Relaxed point defects in SeMg2S (P4/mmm)

Each is one defect in a periodic cell, named by the atoms that it adds and removes. Nearby atoms may have rearranged, and its site needn't be the most stable one. Unless it was free, the lattice is the bulk crystal's, which may come from another functional.

S in place of one Mg atom (Mg47S25Se24, charge -1, atomic moments summing to 0.7 μB), relaxed in r2SCAN:
96
Lattice="7.5641 7.5641 0 -7.5641 7.5641 0 0 0 16.0135" pbc="T T T"
Se 0.001 0.009 0.032
Mg -1.903 1.927 0.019
Mg 1.905 1.927 0.019
Se -1.892 1.9 2.73
Se 1.895 1.901 2.73
Se -1.893 5.679 2.731
Se 1.895 5.678 2.73
Se -1.89 9.445 2.713
Se 1.892 9.445 2.713
Se -1.894 13.222 2.73
Se 1.895 13.223 2.729
Mg 0.001 3.784 2.81
Mg -3.795 7.562 2.796
Mg 0.001 7.56 2.797
Mg 3.797 7.562 2.797
Mg -3.781 11.343 2.806
Mg 0.001 11.336 2.782
Mg 3.783 11.343 2.806
Mg -7.563 7.563 2.864
S 0.001 15.118 5.341
S 0.001 3.779 5.405
Mg -1.902 5.656 5.449
Mg 1.903 5.656 5.449
S -3.786 7.552 5.394
S 0.001 7.557 5.382
S 3.787 7.552 5.393
Mg -1.909 9.447 5.434
Mg 1.911 9.447 5.435
S -3.792 11.33 5.355
S 0.001 11.309 5.377
S 3.793 11.329 5.355
Mg -1.831 13.272 5.446
Mg 1.834 13.27 5.446
Mg -1.838 1.838 5.497
Mg 1.839 1.839 5.497
Mg -3.824 11.289 7.931
Mg 0.002 11.296 7.944
Mg 3.825 11.288 7.931
S -2.041 13.036 7.923
S 2.043 13.034 7.924
S -1.973 1.985 8.01
S 1.976 1.986 8.01
Mg 0.001 3.725 7.989
S -1.883 5.694 7.98
S 1.885 5.693 7.98
Mg 0.001 7.535 7.96
Mg -3.856 7.551 7.966
Mg 3.857 7.551 7.966
S -1.874 9.397 7.972
S 1.876 9.396 7.973
S -0.001 14.484 9.487
Mg -2.005 2.069 10.493
Mg 2.007 2.068 10.493
Mg -1.874 5.728 10.512
Mg 1.877 5.729 10.511
Mg -1.88 9.407 10.506
Mg 1.881 9.407 10.506
S 0 11.21 10.545
Mg -1.939 13.066 10.453
Mg 1.94 13.066 10.451
S -3.79 3.791 10.613
S 3.792 3.791 10.612
S 0.001 3.943 10.57
S -3.828 7.561 10.55
S 0.001 7.577 10.575
S 3.83 7.562 10.551
S 0.001 0.642 11.017
Mg 0.001 11.329 13.145
Mg -3.799 3.816 13.218
Mg 0 3.831 13.168
Mg 3.801 3.817 13.218
Se -1.908 5.708 13.243
Se 1.908 5.707 13.244
Mg -3.807 7.587 13.157
Mg 0.001 7.58 13.186
Mg 3.809 7.586 13.156
Se -1.9 9.459 13.233
Se 1.901 9.458 13.234
Se -1.855 13.262 13.176
Se 1.856 13.262 13.174
Se -1.906 1.95 13.298
Se 1.907 1.952 13.299
Mg 0 0.014 13.44
Se -3.796 3.805 15.986
Se 0.001 3.803 15.996
Se 3.798 3.805 15.988
Mg -5.673 5.673 16.01
Mg -1.892 5.69 16
Mg 1.894 5.69 15.999
Mg 5.675 5.674 16.01
Se -3.797 7.568 15.977
Se 0.001 7.576 15.985
Se 3.799 7.569 15.977
Mg -1.895 9.455 15.983
Mg 1.897 9.456 15.984
Se 0.001 11.354 15.96

S in place of one Mg atom (Mg47S25Se24, charge -3, atomic moments summing to 0.7 μB), loosely relaxed in r2SCAN:
96
Lattice="7.5641 7.5641 0 -7.5641 7.5641 0 0 0 16.0135" pbc="T T T"
Mg -1.894 1.897 0.002
Mg 1.887 5.647 0.013
Mg -5.676 5.71 0.009
Mg -1.933 5.693 0.009
Mg 5.632 5.662 0.013
Mg 1.867 9.46 -0.002
Se 1.771 1.885 2.394
Se -1.872 9.47 2.64
Se -1.909 5.674 2.71
Se 1.886 5.662 2.74
Se 5.66 5.684 2.708
Se 1.856 9.453 2.722
Se 5.638 9.456 2.718
Se 1.883 13.241 2.733
Mg -0.038 7.545 2.782
Mg 3.769 7.549 2.83
Mg -0.038 11.372 2.763
Mg -0.002 0.019 2.852
Mg -3.794 3.797 2.854
Mg 0.003 3.758 2.85
Mg -3.918 7.748 3.291
Mg -3.949 11.089 3.298
S -4.136 9.342 5.219
S -0.013 3.827 5.415
S -0.012 7.591 5.429
S 3.751 7.693 5.426
S 3.78 11.165 5.426
S 0.005 11.317 5.426
S -0.039 15.084 5.424
Mg -1.829 1.897 5.461
Mg -1.747 5.507 5.478
Mg 1.839 5.741 5.484
Mg 5.742 5.883 5.473
Mg -1.77 9.511 5.47
Mg 1.916 9.453 5.467
Mg 1.752 13.158 5.488
S 3.889 4.412 5.59
S -3.728 6.8 5.613
Mg -3.895 7.694 7.903
Mg 0.031 0.045 7.989
Mg 0.036 3.741 7.981
Mg 3.687 3.724 7.953
Mg -3.778 3.81 7.975
Mg -0.037 7.541 8.033
Mg 3.782 7.559 7.992
S 1.846 9.45 8.03
S -1.896 9.463 8.026
S 5.662 9.45 8.029
Mg -0.035 11.373 8.039
S -1.811 5.584 8.079
S 1.854 5.736 8.057
S 5.725 5.745 8.08
S 1.829 13.175 8.068
S 1.84 1.904 8.167
Mg -1.902 5.661 10.547
S -3.781 7.549 10.547
Mg -1.916 9.457 10.548
Mg 1.876 9.456 10.547
Mg 5.664 9.462 10.547
Mg 1.864 1.893 10.577
S -0.02 3.788 10.613
S 3.781 3.809 10.563
Mg 1.865 5.681 10.556
Mg 5.664 5.693 10.553
S -0.017 7.584 10.599
S 3.759 7.583 10.582
S 7.54 7.565 10.611
S -0.02 11.328 10.602
S 3.758 11.333 10.574
Mg 1.87 13.239 10.554
Se 1.869 1.893 13.213
Mg -0.028 3.798 13.186
Mg 3.77 3.796 13.187
Se -1.915 5.675 13.213
Se 1.871 5.693 13.224
Se 5.65 5.682 13.218
Mg -3.796 7.557 13.179
Mg -0.021 7.565 13.195
Mg 3.762 7.57 13.195
Mg 7.537 7.555 13.188
Se -1.9 9.456 13.223
Se 1.872 9.459 13.244
Se 5.643 9.459 13.238
Mg 3.763 11.349 13.194
Mg -0.023 11.353 13.193
Se 1.873 13.226 13.219
Mg 1.882 1.893 15.892
Se -0.052 3.819 15.907
Se 3.769 3.802 15.861
Se 7.51 7.537 15.905
Se -3.79 7.551 15.857
Se -0.005 7.563 15.963
Se 3.754 7.577 15.981
Mg -1.946 9.462 16
Se 3.753 11.341 15.981
Se -0.004 11.357 15.956

Se in place of one Mg atom (Mg47S24Se25, charge -2), loosely relaxed in r2SCAN:
96
Lattice="7.5641 7.5641 0 -7.5641 7.5641 0 0 0 16.0135" pbc="T T T"
Mg -5.667 5.726 0.017
Mg 5.696 5.716 0.008
Mg -1.891 9.493 0.011
Mg 1.896 9.49 0.002
Se 1.975 2.029 2.442
Se -1.96 2.008 2.614
Mg 0.054 0.209 2.707
Mg -3.795 3.869 2.741
Se -1.905 5.745 2.678
Se 1.919 5.752 2.712
Se -1.875 9.503 2.734
Se 1.897 9.506 2.733
Mg 0.036 3.822 2.828
Se -5.685 5.745 2.773
Se 5.713 5.76 2.75
Mg 0.001 7.607 2.815
Mg 3.807 7.623 2.795
Mg 3.786 3.829 2.854
Mg -3.831 7.677 2.897
Mg 0.001 11.4 2.902
Se 0.303 1.158 5.146
S 3.789 3.814 5.415
S -0.09 4.078 5.372
Mg 1.883 5.638 5.444
S -3.666 7.473 5.448
S 0.051 7.603 5.426
S 3.813 7.592 5.429
Mg 5.527 9.584 5.434
S 3.759 11.309 5.426
Mg -5.411 5.61 5.512
Mg 5.466 5.551 5.489
Mg -1.847 5.785 5.453
Mg -1.949 9.444 5.478
Mg 1.859 9.43 5.479
S -0.019 11.155 5.474
S 0.024 14.234 5.824
Mg 0.07 3.716 7.914
S -1.864 5.65 8.041
S 1.892 5.673 8.014
Mg 0.003 7.541 8.003
Mg 3.805 7.519 8.023
Mg -3.811 7.583 7.997
S -1.886 9.414 8.04
S 1.928 9.418 8.038
S 5.685 9.425 8.017
Mg -3.833 11.271 7.986
Mg -0.001 11.339 8.013
Mg -3.734 3.76 8.062
S -5.55 5.561 8.123
Mg -7.475 7.591 8.099
S -5.652 9.43 8.148
S -1.995 13.118 8.106
Mg -1.867 5.674 10.545
Mg 1.903 5.657 10.542
Mg -1.869 1.887 10.552
S -3.742 3.741 10.63
S 0 3.79 10.578
Mg -5.627 5.642 10.588
S -3.751 7.546 10.612
S 0.024 7.562 10.589
S 3.787 7.565 10.6
Mg -1.885 9.443 10.559
Mg 1.902 9.443 10.557
Mg -5.651 9.462 10.573
S -3.778 11.332 10.627
S 0.017 11.321 10.598
Mg -1.908 13.202 10.571
S -0.009 15.093 10.604
Se -1.875 1.9 13.249
Se 1.896 1.902 13.238
Mg -3.769 3.795 13.203
Mg 0.009 3.808 13.176
Mg 3.804 3.805 13.198
Se -5.668 5.684 13.245
Se -1.875 5.688 13.235
Se 1.902 5.697 13.235
Mg -7.554 7.571 13.195
Mg -3.761 7.573 13.201
Mg 0.012 7.579 13.197
Mg 3.795 7.576 13.196
Mg 0.012 11.356 13.212
Se -1.867 13.257 13.241
Se -1.869 9.47 13.253
Se 1.902 9.467 13.253
Mg 1.932 1.961 15.923
Se -3.801 3.836 15.95
Se -0.004 3.846 15.935
Se 3.837 3.861 15.922
Se -3.762 7.589 15.942
Se 0.002 0.032 15.961
Mg -1.891 1.952 15.974
Mg -1.883 5.721 15.995
Mg 1.905 5.703 16.002
Se 0.015 7.608 15.985
Se 3.79 7.604 15.972
Se 0.018 11.383 16.009

Se in place of one Mg atom (Mg47S24Se25, charge -4), relaxed in r2SCAN:
96
Lattice="7.5641 7.5641 0 -7.5641 7.5641 0 0 0 16.0135" pbc="T T T"
Mg -1.878 1.89 0.006
Mg 1.88 5.632 0.023
Mg -5.684 5.713 0.023
Mg -1.926 5.69 0.015
Mg 5.639 5.655 0.016
Mg 1.865 9.456 0.014
Mg -1.965 9.454 0.062
Se 1.672 1.89 2.107
Se -1.848 5.627 2.684
Se 1.932 5.638 2.744
Se -5.634 5.705 2.744
Se 5.717 5.721 2.684
Se 1.852 9.454 2.72
Se 5.621 9.455 2.709
Se -1.947 9.455 2.786
Mg 0.024 0.05 2.914
Mg 0.021 3.73 2.908
Mg -3.773 3.809 2.881
Mg -0.051 7.542 2.9
Mg 3.793 7.536 2.877
Mg -0.055 11.365 2.903
Mg -4.104 7.831 3.349
Mg 3.449 3.5 3.353
Se -4.976 9.444 5.056
S 0.126 7.525 5.449
S 3.779 7.703 5.446
S 3.777 11.202 5.446
Mg -1.833 1.893 5.475
S -0.032 3.791 5.459
Mg -1.661 5.49 5.491
Mg -5.615 5.661 5.494
Mg 1.951 5.69 5.495
S 7.524 7.553 5.463
Mg -2.498 9.452 5.502
Mg 1.896 9.456 5.477
S 0.126 11.386 5.45
Mg -1.674 13.423 5.489
S 4.12 4.39 5.615
S -3.438 6.946 5.618
Mg -3.899 7.636 7.945
Mg 0.04 0.055 8.001
Mg 0.042 3.728 8
Mg 3.678 3.726 7.954
Mg -3.747 3.802 7.987
Mg -0.021 7.541 7.975
Mg 3.817 7.549 7.989
S -1.918 9.455 7.969
S 1.872 9.456 8.042
S 5.665 9.454 8.049
Mg -0.023 11.372 7.974
S -1.775 5.57 8.118
S 1.908 5.699 8.058
S 1.906 13.216 8.056
S -1.783 13.335 8.117
S 1.839 1.896 8.198
Mg 1.883 5.686 10.549
Mg -1.912 9.459 10.517
Mg 1.88 9.455 10.542
Mg 1.886 13.229 10.548
Mg 1.875 1.893 10.569
S -0.003 3.787 10.631
S 3.803 3.806 10.567
Mg -1.881 5.664 10.553
Mg 5.686 5.688 10.554
S -3.762 7.545 10.564
S -0.006 7.592 10.573
S 3.765 7.584 10.587
S 7.561 7.562 10.629
Mg 5.668 9.458 10.552
S -0.005 11.323 10.572
S 3.764 11.329 10.586
Se 1.884 1.891 13.136
Mg -0.036 3.81 13.168
Mg 3.79 3.799 13.174
Se -1.913 5.682 13.188
Se 1.875 5.702 13.207
Se 5.652 5.667 13.189
Mg -3.776 7.548 13.172
Mg 7.529 7.538 13.168
Mg -0.022 7.571 13.199
Mg 3.768 7.565 13.2
Se -1.887 9.456 13.202
Se 1.874 9.456 13.238
Se 5.638 9.456 13.219
Mg -0.022 11.342 13.198
Mg 3.768 11.347 13.2
Se 1.876 13.211 13.207
Mg 1.864 1.889 15.695
Se -0.072 3.837 15.812
Se 3.782 3.804 15.83
Se -3.782 7.541 15.83
Se 7.493 7.509 15.812
Se -0.014 7.573 15.988
Se 3.748 7.57 15.971
Se -0.015 11.336 15.988
Se 3.748 11.339 15.971

Se in place of one Mg atom (Mg47S24Se25, charge -1, atomic moments summing to 0.7 μB), relaxed in r2SCAN:
96
Lattice="7.5641 7.5641 0 -7.5641 7.5641 0 0 0 16.0135" pbc="T T T"
Mg -1.895 9.456 0.004
Se 1.859 1.888 2.616
Se -1.881 1.889 2.723
Mg -3.757 3.781 2.742
Se -5.635 5.641 2.708
Se -1.893 5.686 2.71
Se 1.922 5.702 2.716
Se -1.89 9.458 2.742
Se 1.913 9.455 2.741
Se -1.897 13.218 2.707
Mg 0.022 15.075 2.74
Mg 0.024 3.826 2.8
Mg 0.005 7.568 2.821
Mg 3.803 7.562 2.753
Mg 0.007 11.346 2.826
Mg 3.746 3.745 2.885
Mg -3.81 7.599 2.883
Se 0.385 1.791 5.385
S 0.055 4.251 5.427
S -3.692 7.491 5.435
S 0.031 7.64 5.434
S 3.799 7.571 5.426
S 0.019 11.277 5.431
S 3.786 11.332 5.426
S -3.708 11.414 5.437
S 0.087 14.588 5.413
Mg -5.482 5.619 5.468
Mg 2.022 5.722 5.467
Mg -1.9 5.801 5.472
Mg -1.938 9.462 5.465
Mg 1.842 9.461 5.462
Mg 5.401 9.472 5.457
Mg -1.95 13.123 5.473
S -1.881 1.894 8.009
Mg 3.726 3.725 7.974
Mg -3.754 3.796 8.045
Mg 0.056 3.808 8.013
S -5.63 5.644 8.046
S -1.878 5.676 8.047
S 1.929 5.716 8.043
Mg -7.514 7.532 8.039
Mg -3.815 7.619 7.976
Mg 0.004 7.569 8.006
Mg 3.813 7.553 8.041
S -1.882 9.464 8.023
S 1.925 9.454 8.015
Mg 0.011 11.351 8
S -1.874 13.236 8.044
S 1.879 1.883 8.153
Mg -1.869 1.89 10.555
Mg 1.886 1.893 10.593
S -3.762 3.77 10.599
S -0.011 3.806 10.598
Mg -5.646 5.665 10.563
Mg -1.88 5.694 10.56
Mg 1.911 5.676 10.561
S -3.768 7.558 10.59
S 0.019 7.576 10.584
S 3.793 7.581 10.598
Mg -1.89 9.457 10.553
Mg 1.896 9.463 10.552
S 0.011 11.342 10.582
S -3.766 11.355 10.587
Mg -1.891 13.224 10.559
S -0.006 15.102 10.603
Se -1.876 1.893 13.248
Mg -3.769 3.781 13.195
Mg 0.002 3.798 13.198
Se -5.665 5.67 13.25
Se 1.899 5.682 13.249
Mg -3.774 7.569 13.199
Mg 0.006 7.57 13.198
Mg 3.796 7.569 13.196
Se -1.882 9.459 13.25
Se 1.9 9.457 13.248
Mg -3.778 11.345 13.199
Mg 0.008 11.345 13.197
Mg 0.001 15.116 13.193
Se 1.888 1.892 13.251
Se -1.886 5.682 13.252
Se -1.887 13.23 13.253
Mg -1.874 1.892 15.994
Mg 1.883 1.891 15.984
Se -3.77 3.773 15.975
Se -0.005 3.799 15.976
Mg -5.656 5.668 16.004
Mg -1.889 5.691 16.008
Mg 1.902 5.674 16.009
Se -3.779 7.567 15.981
Se 0.011 7.573 15.996
Se 3.791 7.572 15.977
Mg 1.892 9.457 16.006
Se -3.782 11.343 15.983
Se 0.009 11.34 15.995
Mg -1.897 13.217 16.006
Se -0.006 15.108 15.97

Se in place of one Mg atom (Mg47S24Se25, charge -3, atomic moments summing to 0.7 μB), loosely relaxed in r2SCAN:
96
Lattice="7.5641 7.5641 0 -7.5641 7.5641 0 0 0 16.0135" pbc="T T T"
Mg -1.894 1.895 0.001
Mg 1.883 5.65 0.009
Mg -5.681 5.704 0.008
Mg -1.932 5.688 0.003
Mg 5.633 5.664 0.006
Mg 1.866 9.458 -0.001
Se 1.775 1.893 2.351
Se -1.901 5.668 2.702
Se 1.883 5.673 2.733
Se 5.662 5.683 2.702
Se -1.878 9.462 2.658
Se 1.855 9.455 2.722
Se 5.642 9.455 2.717
Se 1.881 13.236 2.73
Mg -0.036 7.546 2.779
Mg 3.771 7.554 2.839
Mg -0.037 11.369 2.771
Mg 0.013 0.031 2.855
Mg -3.791 3.794 2.85
Mg 0.013 3.751 2.852
Mg -3.914 7.72 3.231
Mg -3.926 11.164 3.228
Se -4.285 9.396 5.261
S -0.008 3.82 5.421
S -0.006 7.589 5.428
S 3.761 7.712 5.427
S 3.769 11.167 5.427
S 0.006 11.322 5.427
S -0.027 15.087 5.426
Mg -1.826 1.893 5.464
Mg -1.741 5.481 5.481
Mg 1.834 5.753 5.483
Mg 5.781 5.881 5.48
Mg 1.916 9.45 5.468
Mg -1.779 9.486 5.471
Mg 1.797 13.151 5.484
S 3.9 4.469 5.572
S -3.683 6.801 5.584
Mg 3.68 3.7 7.923
Mg -3.895 7.672 7.895
Mg 0.034 0.045 7.996
Mg 0.033 3.736 7.994
Mg -3.772 3.803 7.979
Mg -0.035 7.54 8.035
Mg 3.786 7.55 7.989
S 5.658 9.45 8.032
S -1.896 9.455 8.034
S 1.849 9.455 8.031
Mg -0.039 11.369 8.038
S -1.811 5.588 8.083
S 1.852 5.729 8.057
S 5.738 5.751 8.082
S 1.839 13.177 8.063
S 1.823 1.898 8.209
Mg 1.872 9.453 10.548
Mg -1.897 1.897 10.55
Mg 1.862 1.891 10.597
S -0.023 3.794 10.627
S 3.78 3.808 10.564
Mg -1.904 5.659 10.551
Mg 1.869 5.681 10.554
Mg 5.663 5.687 10.554
S -3.778 7.546 10.553
S -0.02 7.581 10.602
S 3.759 7.583 10.583
S 7.535 7.557 10.625
Mg -1.919 9.46 10.551
S -0.014 11.331 10.603
S 3.752 11.329 10.579
Mg 1.871 13.241 10.554
Se 1.872 1.893 13.212
Mg -0.035 3.801 13.19
Mg 3.772 3.798 13.188
Se -1.919 5.679 13.218
Se 1.873 5.692 13.227
Se 5.645 5.678 13.221
Mg -3.795 7.553 13.184
Mg -0.023 7.566 13.194
Mg 3.761 7.57 13.196
Mg 7.532 7.551 13.191
Se -1.905 9.456 13.227
Se 1.871 9.46 13.246
Se 5.64 9.457 13.239
Mg 3.763 11.347 13.194
Mg -0.026 11.351 13.193
Se 1.873 13.223 13.225
Mg 1.873 1.893 15.869
Se -0.056 3.821 15.9
Se 3.772 3.806 15.879
Se -3.79 7.547 15.878
Se 7.507 7.533 15.902
Se -0.01 7.566 15.964
Se 3.752 7.577 15.981
Mg -1.947 9.46 16.002
Se -0.009 11.35 15.96
Se 3.751 11.339 15.982

Mg in place of one S atom (Mg49S23Se24, charge +2), loosely relaxed in r2SCAN:
96
Lattice="7.5641 7.5641 0 -7.5641 7.5641 0 0 0 16.0135" pbc="T T T"
Se 0.012 3.763 0.045
Mg -1.871 5.681 0
Mg 1.906 5.679 0.003
Se -3.784 7.564 0.025
Se 0.023 7.564 0.041
Mg -1.871 9.447 0
Mg 1.906 9.45 0.003
Se 0.012 11.365 0.045
Se -3.75 3.764 0.057
Se 3.832 7.564 0.058
Se -3.75 11.364 0.057
Mg -7.395 7.564 2.223
Mg -3.783 3.803 2.777
Mg 0.038 3.799 2.818
Se -5.683 5.707 2.779
Se -1.877 5.657 2.792
Se 1.936 5.676 2.809
Mg -3.751 7.564 2.813
Mg 0.02 7.564 2.801
Mg 3.798 7.564 2.819
Se -5.683 9.421 2.779
Se -1.877 9.472 2.792
Se 1.936 9.452 2.809
Mg -3.783 11.325 2.777
Mg 0.038 11.329 2.818
Se -1.773 1.816 2.926
Se -1.773 13.311 2.926
Mg 6.739 7.563 4.865
S 3.654 3.682 5.436
S -3.811 7.564 5.448
S 0.036 7.564 5.448
S 3.654 11.446 5.436
S -0.041 3.782 5.461
Mg 1.834 5.649 5.482
Mg -5.693 5.705 5.487
Mg -1.895 5.762 5.476
S 3.987 7.564 5.463
Mg -5.694 9.423 5.487
Mg -1.896 9.365 5.476
Mg 1.834 9.479 5.482
S -0.041 11.347 5.461
Mg -2.125 2.353 5.599
Mg -2.126 12.775 5.599
S -1.878 1.907 8.004
S 1.853 1.863 8.007
Mg 0.01 3.808 8.043
S -1.904 5.673 8.004
S 1.913 5.679 7.997
Mg -7.562 7.564 8.045
Mg -3.778 7.564 8.036
Mg 0.002 7.564 8.036
Mg 3.806 7.564 8.032
S 1.913 9.449 7.997
S -1.904 9.455 8.004
Mg 0.01 11.32 8.043
S -1.878 13.222 8.004
S 1.853 13.265 8.007
Mg 3.725 3.727 8.061
Mg 3.725 11.4 8.061
Mg -1.907 1.918 10.553
Mg 1.891 1.891 10.559
S -3.787 3.79 10.576
S 0.005 3.791 10.584
Mg -5.673 5.673 10.559
Mg -1.885 5.682 10.566
Mg 1.893 5.681 10.566
S -3.783 7.564 10.586
S 0.006 7.564 10.586
S 3.784 7.564 10.58
S 7.546 7.564 10.571
Mg -1.885 9.446 10.566
Mg 1.893 9.447 10.566
S -3.787 11.338 10.575
S 0.005 11.336 10.584
Mg -1.907 13.21 10.553
Mg -7.558 7.564 13.087
Se -1.891 1.902 13.226
Mg -3.775 3.783 13.172
Mg 0.011 3.792 13.197
Se -5.659 5.662 13.243
Mg -3.769 7.564 13.2
Mg 0.007 7.564 13.206
Mg 3.791 7.564 13.192
Se -5.659 9.465 13.244
Mg -3.775 11.344 13.172
Mg 0.011 11.336 13.197
Se -1.891 13.225 13.226
Se -1.883 5.671 13.274
Se 1.905 5.676 13.279
Se -1.882 9.457 13.274
Se 1.905 9.451 13.279
Se -7.56 7.564 15.8
Mg -1.888 1.909 15.911
Mg -5.626 5.638 15.948
Mg -5.626 9.49 15.948
Mg -1.888 13.219 15.911

Mg in place of one S atom (Mg49S23Se24, charge +4), loosely relaxed in r2SCAN:
96
Lattice="7.5641 7.5641 0 -7.5641 7.5641 0 0 0 16.0135" pbc="T T T"
Mg 1.896 5.677 0.003
Se -3.778 7.564 0.014
Se 0.01 7.564 0.013
Mg 1.896 9.45 0.003
Se -0.012 3.734 0.055
Se -3.747 3.758 0.079
Se 3.86 7.564 0.092
Se -3.747 11.369 0.079
Se -0.012 11.393 0.054
Mg -7.486 7.563 2.445
Se 1.914 5.66 2.737
Mg -3.754 7.564 2.733
Se 1.915 9.468 2.736
Mg 0.054 3.795 2.764
Mg 3.758 3.776 2.776
Se -1.888 5.635 2.813
Se -5.696 5.725 2.827
Mg 0.019 7.564 2.77
Mg 3.711 7.563 2.806
Se -5.697 9.402 2.826
Se -1.887 9.493 2.813
Mg 0.054 11.333 2.763
Mg 3.758 11.351 2.777
Se 5.796 5.822 3.232
Se 5.798 9.302 3.234
S 0.222 3.879 5.449
Mg -5.518 5.551 5.446
S -3.901 7.562 5.448
S 3.398 7.564 5.435
Mg -5.514 9.578 5.446
S 0.217 11.25 5.449
Mg -1.821 2.819 5.519
S -3.852 3.859 5.454
Mg 1.85 5.706 5.457
Mg -1.938 5.903 5.454
S -0.058 7.563 5.45
Mg 5.692 7.567 5.522
Mg -1.938 9.224 5.454
Mg 1.848 9.423 5.457
S -3.847 11.272 5.455
Mg -1.821 12.314 5.516
S 5.832 5.88 7.625
S 5.833 9.246 7.628
Mg 3.667 3.683 8.03
Mg 0.086 3.848 8.032
S -1.902 5.629 7.966
S -5.718 5.741 7.955
S 1.922 5.656 8.038
Mg -3.756 7.565 8.044
Mg 0.012 7.565 8.03
Mg 3.666 7.564 7.991
S -5.721 9.386 7.956
S -1.901 9.501 7.966
S 1.923 9.472 8.038
Mg 0.088 11.281 8.032
Mg 3.669 11.444 8.03
Mg -7.444 7.563 8.282
S -0.018 3.727 10.535
S -3.751 3.756 10.517
S 3.863 7.564 10.505
S -3.75 11.372 10.517
S -0.018 11.4 10.535
Mg -1.889 1.89 10.579
Mg -5.647 5.663 10.582
Mg -1.874 5.675 10.554
Mg 1.895 5.682 10.566
Mg 5.676 5.675 10.58
S -3.785 7.564 10.565
S 0.007 7.564 10.563
Mg 1.895 9.446 10.566
Mg -5.647 9.465 10.582
Mg -1.874 9.453 10.554
S 7.548 7.564 10.653
Se -1.893 1.893 13.215
Mg -3.768 3.783 13.186
Mg 0.01 3.781 13.19
Se -1.878 5.657 13.249
Se 5.671 5.67 13.216
Mg -7.542 7.564 13.2
Mg -3.755 7.563 13.198
Mg 0.001 7.564 13.205
Mg 3.789 7.564 13.17
Se -1.878 9.47 13.249
Mg -3.768 11.345 13.186
Mg 0.01 11.347 13.191
Se -5.651 5.658 13.251
Se 1.909 5.671 13.254
Se -5.651 9.469 13.251
Se 1.909 9.456 13.254
Mg -1.896 1.902 15.815
Mg -1.895 13.226 15.817
Se 7.552 7.564 15.943
Mg -5.635 5.651 15.974
Mg -1.871 5.673 15.995
Mg -5.634 9.476 15.974
Mg -1.871 9.454 15.995

Mg in place of one S atom (Mg49S23Se24, charge -2), relaxed in r2SCAN:
96
Lattice="7.5641 7.5641 0 -7.5641 7.5641 0 0 0 16.0135" pbc="T T T"
Mg -5.655 5.665 0.01
Mg -1.886 5.669 0.015
Mg 1.875 5.668 0.009
Mg -5.655 9.463 0.01
Mg -1.886 9.46 0.015
Mg 1.875 9.461 0.009
Mg 7.5 7.565 2.465
Mg 3.761 3.77 2.737
Se -5.62 5.63 2.719
Se 5.574 5.608 2.68
Se 1.854 5.673 2.745
Se -5.619 9.498 2.72
Se 1.855 9.456 2.745
Se 5.573 9.52 2.68
Mg 3.761 11.36 2.737
Se -1.874 5.676 2.75
Mg -3.789 7.564 2.846
Mg -0.008 7.564 2.815
Mg 3.764 7.564 2.831
Se -1.875 9.452 2.75
Mg -0.01 3.724 2.869
Mg -0.01 11.403 2.87
Mg -7.528 7.563 5.129
S -3.769 3.776 5.447
S -3.77 11.353 5.447
S 0.004 3.708 5.459
Mg -1.794 5.624 5.479
Mg 1.807 5.624 5.474
Mg -5.401 5.784 5.541
Mg 5.44 5.807 5.505
S -3.498 7.564 5.47
S 0.008 7.565 5.459
S 3.517 7.564 5.453
Mg -5.403 9.344 5.541
Mg 5.442 9.32 5.505
Mg -1.795 9.505 5.479
Mg 1.807 9.505 5.474
S 0.004 11.421 5.459
Mg -7.537 7.563 7.904
Mg 0.004 3.741 8.009
Mg -3.771 3.774 8.041
S -1.862 5.667 8.044
S 1.879 5.672 8.04
Mg -3.74 7.566 8.042
Mg 0.006 7.563 8.026
Mg 3.764 7.566 8.031
S -1.858 9.462 8.043
S 1.874 9.457 8.04
Mg -3.77 11.351 8.041
Mg 0.004 11.391 8.01
S -5.572 5.616 8.089
S 5.6 5.619 8.069
S -5.576 9.513 8.089
S 5.604 9.509 8.069
S 0.001 0.003 10.53
S -3.77 3.777 10.622
S 0.005 3.773 10.591
S 3.794 3.792 10.622
Mg -5.649 5.672 10.571
Mg -1.867 5.666 10.565
Mg 1.882 5.666 10.561
Mg 5.662 5.678 10.557
S -3.742 7.561 10.604
S 0.006 7.567 10.594
S 3.753 7.561 10.596
Mg 5.658 9.45 10.557
Mg -5.644 9.456 10.571
Mg -1.872 9.462 10.564
Mg 1.887 9.462 10.561
S 0.005 11.349 10.591
Mg 0 -0.001 13.102
Mg -3.783 3.783 13.184
Mg 0.003 3.773 13.207
Mg 3.781 3.78 13.184
Se -5.676 5.691 13.239
Se 1.882 5.676 13.248
Se 5.676 5.684 13.238
Mg -3.769 7.565 13.215
Mg 0.001 7.563 13.206
Mg 3.772 7.565 13.204
Se -5.679 9.438 13.239
Se 5.678 9.444 13.239
Se 1.88 9.453 13.247
Mg 0.003 11.357 13.208
Se -1.88 5.675 13.252
Se -1.878 9.454 13.252
Se 3.769 3.774 15.896
Se 7.561 7.565 15.893
Se 3.769 11.355 15.896
Se -0.006 3.771 15.986
Mg 5.635 5.654 15.999
Se -3.771 7.564 15.99
Se -0.005 7.564 15.986
Se 3.758 7.564 15.976
Mg 5.635 9.474 15.999
Se -0.006 11.357 15.987
